Relaxed structures: P-3m1 SiTe2(0001) on Fm-3m NaH(100)

7 cells of SiTe2(0001) on 8 of NaH(100), with [1-100] along [011]; the film is strained by +2.6% and +1.6% in the plane and −2.7% along its normal. The learned potential PET-MAD placed the film on the substrate, for up to three pairs of terminations. DFT then relaxed up to 6 Å on each side of the interface, with the rest of the substrate held and the rest of the film rigid, and the same atoms of each slab alone.

The interface (64 H, 64 Na, 14 Si and 28 Te atoms), relaxed in r2SCAN+rVV10:
170
Lattice="-6.7302 0 0 -3.3651 -13.4605 0 0 0 43.2" pbc="T T F"
H -6.732 -13.457 6.894
H -3.367 -13.457 6.894
Na -8.41 -11.778 6.915
Na -5.045 -11.778 6.915
H -6.732 -10.091 6.894
H -3.367 -10.091 6.894
Na -8.41 -8.413 6.915
Na -5.045 -8.413 6.915
H -6.732 -6.726 6.894
H -3.367 -6.726 6.894
Na -5.045 -5.048 6.915
Na -1.68 -5.048 6.915
H -6.732 -3.361 6.894
H -3.367 -3.361 6.894
Na -5.045 -1.682 6.915
Na -1.68 -1.682 6.915
Na -10.085 -13.454 9.283
Na -6.72 -13.454 9.283
H -8.41 -11.771 9.289
H -5.045 -11.771 9.289
Na -6.72 -10.089 9.283
Na -3.355 -10.089 9.283
H -8.41 -8.406 9.289
H -5.045 -8.406 9.289
Na -6.72 -6.723 9.283
Na -3.355 -6.723 9.283
H -5.045 -5.041 9.289
H -1.68 -5.041 9.289
Na -6.72 -3.358 9.283
Na -3.355 -3.358 9.283
H -5.045 -1.676 9.289
H -1.68 -1.676 9.289
Na -8.413 -11.778 11.658
Na -5.048 -11.778 11.658
H -6.73 -10.095 11.658
H -3.365 -10.095 11.658
Na -8.413 -8.413 11.658
Na -5.048 -8.413 11.658
H -6.73 -6.73 11.658
H -3.365 -6.73 11.658
Na -5.048 -5.048 11.658
Na -1.683 -5.048 11.658
H -6.73 -3.365 11.658
H -3.365 -3.365 11.658
Na -5.048 -1.683 11.658
Na -1.683 -1.683 11.658
H -3.365 0 11.658
H 0 0 11.658
H -8.413 -11.778 14.037
H -5.048 -11.778 14.037
Na -6.73 -10.095 14.037
Na -3.365 -10.095 14.037
H -8.413 -8.413 14.037
H -5.048 -8.413 14.037
Na -6.73 -6.73 14.037
Na -3.365 -6.73 14.037
H -5.048 -5.048 14.037
H -1.683 -5.048 14.037
Na -6.73 -3.365 14.037
Na -3.365 -3.365 14.037
H -5.048 -1.683 14.037
H -1.683 -1.683 14.037
Na -3.365 0 14.037
Na 0 0 14.037
Na -8.413 -11.778 16.417
Na -5.048 -11.778 16.417
H -6.73 -10.095 16.417
H -3.365 -10.095 16.417
Na -8.413 -8.413 16.417
Na -5.048 -8.413 16.417
H -6.73 -6.73 16.417
H -3.365 -6.73 16.417
Na -5.048 -5.048 16.417
Na -1.683 -5.048 16.417
H -6.73 -3.365 16.417
H -3.365 -3.365 16.417
Na -5.048 -1.683 16.417
Na -1.683 -1.683 16.417
H -3.365 0 16.417
H 0 0 16.417
H -8.413 -11.778 18.796
H -5.048 -11.778 18.796
Na -6.73 -10.095 18.796
Na -3.365 -10.095 18.796
H -8.413 -8.413 18.796
H -5.048 -8.413 18.796
Na -6.73 -6.73 18.796
Na -3.365 -6.73 18.796
H -5.048 -5.048 18.796
H -1.683 -5.048 18.796
Na -6.73 -3.365 18.796
Na -3.365 -3.365 18.796
H -5.048 -1.683 18.796
H -1.683 -1.683 18.796
Na -3.365 0 18.796
Na 0 0 18.796
H -6.733 -13.458 21.174
Na -8.421 -11.777 21.18
Na -5.045 -11.776 21.18
H -6.734 -10.094 21.169
H -3.369 -10.098 21.176
Na -8.425 -8.413 21.18
Na -5.043 -8.413 21.179
H -6.734 -6.731 21.169
H -3.369 -6.729 21.175
Na -5.045 -5.049 21.18
Na -1.692 -5.048 21.18
H -6.734 -3.367 21.174
H -3.369 -3.362 21.177
Na -5.05 -1.683 21.181
Na -1.686 -1.682 21.181
H -0.004 -0.003 21.177
H -8.419 -11.776 23.532
H -5.055 -11.772 23.538
H -8.421 -8.412 23.527
H -5.057 -8.412 23.537
H -5.056 -5.052 23.537
H -1.69 -5.048 23.532
H -5.053 -1.685 23.538
H -1.689 -1.679 23.54
Na -6.735 -13.449 23.58
Na -6.742 -10.09 23.555
Na -3.366 -10.096 23.637
Na -6.742 -6.734 23.553
Na -3.367 -6.729 23.637
Na -6.734 -3.376 23.578
Na -3.366 -3.358 23.61
Na -6.73 -0.006 23.607
Te -3.468 -12.293 26.847
Te -3.46 -8.428 26.844
Te -3.467 -4.565 26.846
Te -6.844 -10.343 26.851
Te -6.843 -6.511 26.85
Te -6.839 -2.677 26.852
Te -3.475 -0.72 26.85
Si -7.98 -12.279 28.427
Si -4.62 -10.346 28.437
Si -7.978 -8.426 28.423
Si -4.622 -6.506 28.436
Si -1.251 -4.576 28.427
Si -4.619 -2.665 28.436
Si -1.254 -0.729 28.437
Te -5.746 -12.258 30.014
Te -9.111 -10.355 30.005
Te -5.746 -8.425 30.015
Te -2.384 -6.497 30.003
Te -5.746 -4.592 30.014
Te -2.381 -2.645 30.011
Te -5.745 -0.749 30.013
Te -3.507 -12.267 33.418
Te -6.872 -10.344 33.418
Te -3.507 -8.421 33.418
Te -6.872 -6.498 33.418
Te -3.507 -4.575 33.418
Te -6.872 -2.652 33.418
Te -3.507 -0.729 33.418
Si -7.998 -12.265 35.023
Si -4.633 -10.342 35.023
Si -7.998 -8.419 35.023
Si -4.633 -6.496 35.023
Si -1.268 -4.573 35.023
Si -4.633 -2.65 35.023
Si -1.268 -0.728 35.023
Te -5.755 -12.265 36.601
Te -9.12 -10.342 36.601
Te -5.755 -8.419 36.601
Te -2.39 -6.496 36.601
Te -5.755 -4.573 36.601
Te -2.39 -2.65 36.601
Te -5.755 -0.727 36.601

The strained slab of P-3m1 SiTe2(0001) alone (14 Si and 28 Te atoms), relaxed in r2SCAN+rVV10:
42
Lattice="-6.7302 0 0 -3.3651 -13.4605 0 0 0 23.04" pbc="T T F"
Te -3.522 -12.269 6.595
Te -6.887 -10.346 6.594
Te -3.522 -8.423 6.594
Te -6.887 -6.5 6.594
Te -3.522 -4.577 6.594
Te -6.887 -2.654 6.594
Te -3.522 -0.731 6.594
Si -8.014 -12.268 8.181
Si -4.649 -10.345 8.181
Si -8.014 -8.423 8.18
Si -4.649 -6.499 8.18
Si -1.283 -4.577 8.181
Si -4.649 -2.654 8.18
Si -1.284 -0.731 8.181
Te -5.777 -12.269 9.771
Te -9.143 -10.346 9.771
Te -5.778 -8.423 9.77
Te -2.412 -6.501 9.771
Te -5.777 -4.577 9.771
Te -2.413 -2.655 9.77
Te -5.778 -0.732 9.771
Te -3.535 -12.281 13.088
Te -6.9 -10.358 13.088
Te -3.535 -8.435 13.088
Te -6.9 -6.512 13.088
Te -3.535 -4.589 13.088
Te -6.9 -2.666 13.088
Te -3.535 -0.743 13.088
Si -8.026 -12.279 14.694
Si -4.661 -10.356 14.694
Si -8.026 -8.433 14.694
Si -4.661 -6.51 14.694
Si -1.296 -4.587 14.694
Si -4.661 -2.664 14.694
Si -1.296 -0.741 14.694
Te -5.784 -12.278 16.271
Te -9.149 -10.355 16.271
Te -5.784 -8.432 16.271
Te -2.418 -6.51 16.271
Te -5.784 -4.587 16.271
Te -2.418 -2.664 16.271
Te -5.784 -0.741 16.271
